Relaxed structures from a DFT study of the reaction GeH4(g) → GeH3* + H* (dissociative adsorption; GeH3 goes to the Ga atom and H to the N atom) at two bonded surface atoms (bare Ga and bare N) on clean GaN(11-20)

They can include metastable forms, forms that only their symmetry keeps from distorting, and reference structures, such as a clean host or a free molecule. Many lattices were held, and may come from another functional. Learned potentials proposed many of the starting structures, and made any amorphous part.

A slab (40 Ga, 1 Ge, 20 H and 40 N atoms), relaxed in r2SCAN+rVV10 with the first 32 atoms held:
101
Lattice="11.0051 0 0 0 10.3482 0 0 0 25" pbc="T T F"
H 3.844 2.071 6
H 9.347 2.071 6
H 1.658 4.658 6
H 7.161 4.658 6
H 3.844 7.245 6
H 9.347 7.245 6
H 1.658 9.832 6
H 7.161 9.832 6
H 1.394 2.281 6.458
H 6.897 2.281 6.458
H 4.109 4.868 6.458
H 9.611 4.868 6.458
H 1.394 7.455 6.458
H 6.897 7.455 6.458
H 4.109 10.042 6.458
H 9.611 10.042 6.458
Ga 0.917 0 7.284
Ga 6.42 0 7.284
N 0.917 1.949 7.284
N 6.42 1.949 7.284
Ga 4.585 2.587 7.284
Ga 10.088 2.587 7.284
N 4.585 4.536 7.284
N 10.088 4.536 7.284
Ga 0.917 5.174 7.284
Ga 6.42 5.174 7.284
N 0.917 7.123 7.284
N 6.42 7.123 7.284
Ga 4.585 7.761 7.284
Ga 10.088 7.761 7.284
N 4.585 9.71 7.284
N 10.088 9.71 7.284
Ga 3.648 0.027 8.875
Ga 9.15 0.025 8.876
N 3.689 1.974 8.896
N 9.19 1.972 8.894
Ga 1.855 2.614 8.875
Ga 7.356 2.613 8.877
N 1.814 4.561 8.895
N 7.319 4.56 8.893
Ga 3.648 5.199 8.874
Ga 9.152 5.2 8.875
N 3.689 7.147 8.895
N 9.192 7.147 8.895
Ga 1.855 7.786 8.876
Ga 7.357 7.787 8.875
N 1.814 9.733 8.894
N 7.316 9.735 8.896
Ga 0.904 0.026 10.466
Ga 6.407 0.031 10.469
N 0.932 1.978 10.465
N 6.438 1.982 10.47
Ga 4.597 2.616 10.473
Ga 10.096 2.615 10.467
N 4.571 4.568 10.463
N 10.072 4.566 10.466
Ga 0.907 5.202 10.473
Ga 6.412 5.204 10.465
N 0.937 7.154 10.469
N 6.44 7.156 10.468
Ga 4.598 7.792 10.466
Ga 10.101 7.789 10.468
N 4.565 9.744 10.468
N 10.067 9.741 10.469
Ga 3.651 0.024 12.115
Ga 9.151 0.018 12.117
N 3.671 1.972 12.084
N 9.167 1.967 12.082
Ga 1.848 2.608 12.102
Ga 7.344 2.611 12.121
N 1.835 4.555 12.078
N 7.343 4.558 12.077
Ga 3.658 5.197 12.105
Ga 9.166 5.196 12.114
N 3.674 7.145 12.079
N 9.177 7.142 12.082
Ga 1.85 7.776 12.118
Ga 7.356 7.786 12.114
N 1.83 9.726 12.081
N 7.329 9.734 12.086
Ga 6.246 5.331 13.447
Ga 0.73 0.136 13.455
Ga 6.236 0.154 13.471
Ga 4.74 2.732 13.5
Ga 10.259 2.737 13.458
Ga 0.772 5.301 13.508
Ga 4.768 7.911 13.46
Ga 10.275 7.896 13.466
N 0.927 1.952 13.665
N 6.429 1.968 13.681
N 10.078 4.55 13.672
N 4.577 4.565 13.663
N 0.946 7.129 13.684
N 6.445 7.144 13.676
N 4.561 9.725 13.679
N 10.064 9.711 13.677
H 1.882 4.354 15.017
H 3.379 2.308 15.103
Ge 2.517 3.286 15.935
H 1.429 2.506 16.655
H 3.444 4.019 16.9

A slab (40 Ga, 1 Ge, 20 H and 40 N atoms), relaxed in r2SCAN+rVV10 with the first 32 atoms held:
101
Lattice="11.0051 0 0 0 10.3482 0 0 0 25" pbc="T T F"
H 3.844 2.071 6
H 9.347 2.071 6
H 1.658 4.658 6
H 7.161 4.658 6
H 3.844 7.245 6
H 9.347 7.245 6
H 1.658 9.832 6
H 7.161 9.832 6
H 1.394 2.281 6.458
H 6.897 2.281 6.458
H 4.109 4.868 6.458
H 9.611 4.868 6.458
H 1.394 7.455 6.458
H 6.897 7.455 6.458
H 4.109 10.042 6.458
H 9.611 10.042 6.458
Ga 0.917 0 7.284
Ga 6.42 0 7.284
N 0.917 1.949 7.284
N 6.42 1.949 7.284
Ga 4.585 2.587 7.284
Ga 10.088 2.587 7.284
N 4.585 4.536 7.284
N 10.088 4.536 7.284
Ga 0.917 5.174 7.284
Ga 6.42 5.174 7.284
N 0.917 7.123 7.284
N 6.42 7.123 7.284
Ga 4.585 7.761 7.284
Ga 10.088 7.761 7.284
N 4.585 9.71 7.284
N 10.088 9.71 7.284
Ga 3.645 0.032 8.873
Ga 9.15 0.026 8.876
N 3.689 1.979 8.901
N 9.186 1.972 8.893
Ga 1.851 2.615 8.874
Ga 7.355 2.611 8.878
N 1.812 4.563 8.899
N 7.321 4.56 8.889
Ga 3.644 5.197 8.866
Ga 9.156 5.199 8.875
N 3.69 7.145 8.896
N 9.191 7.147 8.896
Ga 1.852 7.785 8.878
Ga 7.361 7.79 8.873
N 1.814 9.732 8.893
N 7.314 9.736 8.897
Ga 0.901 0.022 10.468
Ga 6.406 0.035 10.47
N 0.922 1.973 10.452
N 6.434 1.984 10.469
Ga 4.596 2.606 10.492
Ga 10.085 2.606 10.476
N 4.588 4.565 10.46
N 10.07 4.559 10.462
Ga 0.9 5.199 10.487
Ga 6.423 5.214 10.451
N 0.935 7.151 10.467
N 6.442 7.165 10.473
Ga 4.599 7.804 10.46
Ga 10.101 7.789 10.471
N 10.063 9.74 10.47
N 4.563 9.751 10.467
Ga 3.624 5.209 12.013
Ga 3.637 0.036 12.108
Ga 9.156 0.02 12.126
N 3.662 1.989 12.092
N 9.141 1.968 12.091
Ga 1.831 2.604 12.091
Ga 7.312 2.602 12.135
N 1.833 4.553 12.076
N 7.353 4.551 12.06
Ga 9.202 5.191 12.119
N 3.676 7.142 12.076
N 9.175 7.137 12.082
Ga 1.836 7.762 12.128
Ga 7.371 7.807 12.112
N 1.83 9.713 12.076
N 7.324 9.748 12.093
Ga 6.346 5.363 13.409
Ga 4.769 7.935 13.438
Ga 0.72 0.12 13.454
Ga 6.235 0.178 13.476
Ga 10.247 2.738 13.47
Ga 10.294 7.865 13.472
N 0.9 1.929 13.617
N 4.635 4.577 13.595
N 6.366 2 13.684
Ga 4.591 2.623 13.676
N 10.09 4.551 13.674
Ga 0.849 5.23 13.65
N 0.956 7.099 13.685
N 6.444 7.162 13.685
N 4.562 9.737 13.666
N 10.061 9.681 13.671
H 4.183 4.955 14.431
H 1.874 4.471 14.918
H 3.536 2.516 15.019
Ge 2.778 3.674 16.14
H 1.606 2.645 16.349

A slab (40 Ga, 1 Ge, 20 H and 40 N atoms), relaxed in r2SCAN+rVV10 with the first 32 atoms held:
101
Lattice="11.0051 0 0 0 10.3482 0 0 0 25" pbc="T T F"
H 3.844 2.071 6
H 9.347 2.071 6
H 1.658 4.658 6
H 7.161 4.658 6
H 3.844 7.245 6
H 9.347 7.245 6
H 1.658 9.832 6
H 7.161 9.832 6
H 1.394 2.281 6.458
H 6.897 2.281 6.458
H 4.109 4.868 6.458
H 9.611 4.868 6.458
H 1.394 7.455 6.458
H 6.897 7.455 6.458
H 4.109 10.042 6.458
H 9.611 10.042 6.458
Ga 0.917 0 7.284
Ga 6.42 0 7.284
N 0.917 1.949 7.284
N 6.42 1.949 7.284
Ga 4.585 2.587 7.284
Ga 10.088 2.587 7.284
N 4.585 4.536 7.284
N 10.088 4.536 7.284
Ga 0.917 5.174 7.284
Ga 6.42 5.174 7.284
N 0.917 7.123 7.284
N 6.42 7.123 7.284
Ga 4.585 7.761 7.284
Ga 10.088 7.761 7.284
N 4.585 9.71 7.284
N 10.088 9.71 7.284
Ga 3.647 0.026 8.872
Ga 9.149 0.026 8.874
N 3.686 1.974 8.894
N 9.19 1.973 8.897
Ga 1.852 2.615 8.874
Ga 7.357 2.62 8.874
N 1.818 4.562 8.896
N 7.307 4.565 8.905
Ga 3.653 5.2 8.876
Ga 9.142 5.198 8.871
N 3.687 7.146 8.895
N 9.191 7.146 8.894
Ga 1.853 7.788 8.875
Ga 7.357 7.784 8.875
N 1.814 9.735 8.896
N 7.317 9.732 8.892
Ga 0.901 0.032 10.467
Ga 6.414 0.025 10.466
N 0.934 1.984 10.467
N 6.44 1.976 10.465
Ga 4.605 2.609 10.457
Ga 10.096 2.614 10.473
N 4.575 4.56 10.478
N 10.069 4.565 10.457
Ga 0.9 5.206 10.463
Ga 6.418 5.207 10.513
N 0.932 7.158 10.467
N 6.436 7.156 10.46
Ga 4.603 7.795 10.461
Ga 10.093 7.791 10.469
N 4.567 9.746 10.463
N 10.069 9.743 10.466
Ga 3.65 0.014 12.108
Ga 9.155 0.017 12.115
N 3.658 1.974 12.072
N 9.177 1.966 12.092
Ga 1.833 2.617 12.112
Ga 7.361 2.622 12.104
N 1.85 4.565 12.078
N 7.309 4.558 12.102
Ga 3.665 5.223 12.063
Ga 9.136 5.189 12.093
N 3.663 7.15 12.073
N 9.173 7.14 12.081
Ga 1.844 7.796 12.111
Ga 7.338 7.753 12.123
N 1.825 9.743 12.084
N 7.342 9.712 12.07
Ga 6.246 0.111 13.445
Ga 4.767 2.663 13.443
Ga 0.727 5.342 13.429
Ga 4.796 7.895 13.437
Ga 0.734 0.159 13.475
Ga 10.247 2.743 13.495
Ga 10.261 7.908 13.469
N 6.43 1.93 13.644
N 4.612 4.542 13.645
N 10.078 4.566 13.638
N 0.931 1.976 13.681
N 0.943 7.147 13.676
N 6.432 7.113 13.663
N 4.562 9.711 13.662
N 10.07 9.723 13.675
Ga 6.553 5.233 13.825
H 4.118 4.803 14.5
H 8.472 3.024 15.482
Ge 7.553 4.224 15.785
H 8.385 5.201 16.627
H 6.468 3.663 16.728

A slab (40 Ga, 1 Ge, 20 H and 40 N atoms), relaxed in r2SCAN+rVV10 with the first 32 atoms held:
101
Lattice="11.0051 0 0 0 10.3482 0 0 0 25" pbc="T T F"
H 3.844 2.071 6
H 9.347 2.071 6
H 1.658 4.658 6
H 7.161 4.658 6
H 3.844 7.245 6
H 9.347 7.245 6
H 1.658 9.832 6
H 7.161 9.832 6
H 1.394 2.281 6.458
H 6.897 2.281 6.458
H 4.109 4.868 6.458
H 9.611 4.868 6.458
H 1.394 7.455 6.458
H 6.897 7.455 6.458
H 4.109 10.042 6.458
H 9.611 10.042 6.458
Ga 0.917 0 7.284
Ga 6.42 0 7.284
N 0.917 1.949 7.284
N 6.42 1.949 7.284
Ga 4.585 2.587 7.284
Ga 10.088 2.587 7.284
N 4.585 4.536 7.284
N 10.088 4.536 7.284
Ga 0.917 5.174 7.284
Ga 6.42 5.174 7.284
N 0.917 7.123 7.284
N 6.42 7.123 7.284
Ga 4.585 7.761 7.284
Ga 10.088 7.761 7.284
N 4.585 9.71 7.284
N 10.088 9.71 7.284
Ga 3.647 0.026 8.874
Ga 9.15 0.027 8.875
N 3.686 1.972 8.894
N 9.191 1.974 8.897
Ga 1.853 2.614 8.876
Ga 7.357 2.614 8.874
N 1.816 4.56 8.894
N 7.316 4.561 8.896
Ga 3.65 5.2 8.876
Ga 9.151 5.2 8.874
N 3.689 7.147 8.895
N 9.191 7.147 8.895
Ga 1.855 7.787 8.875
Ga 7.357 7.786 8.876
N 1.813 9.734 8.896
N 7.316 9.733 8.894
Ga 0.904 0.031 10.468
Ga 6.405 0.026 10.465
N 0.935 1.982 10.469
N 6.433 1.978 10.464
Ga 4.592 2.616 10.467
Ga 10.099 2.616 10.473
N 4.568 4.566 10.467
N 10.073 4.568 10.463
Ga 0.909 5.203 10.466
Ga 6.408 5.202 10.472
N 0.937 7.156 10.467
N 6.439 7.154 10.468
Ga 4.598 7.789 10.467
Ga 10.101 7.792 10.466
N 4.563 9.741 10.467
N 10.068 9.744 10.468
Ga 3.648 0.019 12.114
Ga 9.152 0.023 12.114
N 3.664 1.967 12.081
N 9.172 1.971 12.084
Ga 1.84 2.611 12.121
Ga 7.35 2.608 12.101
N 1.839 4.557 12.078
N 7.336 4.555 12.077
Ga 3.663 5.196 12.117
Ga 9.159 5.196 12.105
N 3.673 7.142 12.08
N 9.176 7.144 12.079
Ga 1.853 7.786 12.112
Ga 7.352 7.775 12.117
N 1.826 9.733 12.083
N 7.331 9.725 12.079
Ga 0.743 5.331 13.448
Ga 6.231 0.139 13.451
Ga 0.73 0.152 13.465
Ga 4.756 2.736 13.455
Ga 10.241 2.731 13.5
Ga 6.275 5.299 13.508
Ga 4.772 7.897 13.461
Ga 10.27 7.91 13.459
N 0.924 1.966 13.68
N 6.43 1.954 13.667
N 4.575 4.549 13.674
N 10.079 4.564 13.664
N 0.943 7.144 13.676
N 6.446 7.129 13.68
N 4.561 9.713 13.674
N 10.061 9.723 13.678
H 7.405 4.397 14.997
H 8.883 2.34 15.12
Ge 8.055 3.357 15.938
H 6.97 2.615 16.703
H 9.007 4.118 16.856

A slab (40 Ga, 1 Ge, 20 H and 40 N atoms), relaxed in r2SCAN+rVV10 with the first 32 atoms held:
101
Lattice="11.0051 0 0 0 10.3482 0 0 0 25" pbc="T T F"
H 3.844 2.071 6
H 9.347 2.071 6
H 1.658 4.658 6
H 7.161 4.658 6
H 3.844 7.245 6
H 9.347 7.245 6
H 1.658 9.832 6
H 7.161 9.832 6
H 1.394 2.281 6.458
H 6.897 2.281 6.458
H 4.109 4.868 6.458
H 9.611 4.868 6.458
H 1.394 7.455 6.458
H 6.897 7.455 6.458
H 4.109 10.042 6.458
H 9.611 10.042 6.458
Ga 0.917 0 7.284
Ga 6.42 0 7.284
N 0.917 1.949 7.284
N 6.42 1.949 7.284
Ga 4.585 2.587 7.284
Ga 10.088 2.587 7.284
N 4.585 4.536 7.284
N 10.088 4.536 7.284
Ga 0.917 5.174 7.284
Ga 6.42 5.174 7.284
N 0.917 7.123 7.284
N 6.42 7.123 7.284
Ga 4.585 7.761 7.284
Ga 10.088 7.761 7.284
N 4.585 9.71 7.284
N 10.088 9.71 7.284
Ga 3.647 0.026 8.875
Ga 9.15 0.025 8.875
N 3.689 1.973 8.896
N 9.191 1.972 8.894
Ga 1.855 2.613 8.875
Ga 7.357 2.614 8.875
N 1.816 4.559 8.895
N 7.316 4.561 8.897
Ga 3.649 5.2 8.876
Ga 9.15 5.201 8.874
N 3.687 7.147 8.894
N 9.191 7.148 8.895
Ga 1.853 7.787 8.876
Ga 7.357 7.786 8.875
N 1.814 9.734 8.895
N 7.316 9.734 8.895
Ga 0.904 0.027 10.468
Ga 6.407 0.03 10.467
N 0.938 1.98 10.468
N 6.439 1.982 10.468
Ga 4.598 2.618 10.468
Ga 10.102 2.613 10.465
N 4.567 4.569 10.47
N 10.073 4.565 10.465
Ga 0.91 5.203 10.467
Ga 6.408 5.204 10.473
N 0.934 7.154 10.467
N 6.435 7.155 10.464
Ga 4.594 7.79 10.466
Ga 10.098 7.789 10.472
N 4.565 9.743 10.468
N 10.068 9.741 10.468
Ga 3.649 0.024 12.113
Ga 9.155 0.015 12.116
N 3.676 1.972 12.084
N 9.174 1.965 12.078
Ga 1.854 2.606 12.114
Ga 7.354 2.61 12.113
N 1.838 4.554 12.082
N 7.335 4.558 12.084
Ga 3.662 5.197 12.122
Ga 9.157 5.195 12.102
N 3.663 7.144 12.078
N 9.17 7.142 12.077
Ga 1.84 7.782 12.116
Ga 7.347 7.783 12.108
N 1.829 9.729 12.081
N 7.331 9.732 12.08
Ga 4.759 7.917 13.449
Ga 0.732 0.137 13.464
Ga 6.237 0.149 13.461
Ga 4.77 2.739 13.468
Ga 10.274 2.724 13.452
Ga 0.745 5.322 13.457
Ga 6.268 5.315 13.503
Ga 10.235 7.888 13.505
N 0.941 1.953 13.675
N 6.445 1.963 13.678
N 10.075 4.54 13.668
N 4.577 4.553 13.681
N 0.926 7.135 13.672
N 6.427 7.15 13.665
N 4.559 9.73 13.677
N 10.062 9.717 13.679
H 9.094 6.966 15.008
H 7.608 4.911 15.097
Ge 8.426 5.926 15.933
H 9.495 5.172 16.71
H 7.459 6.678 16.841
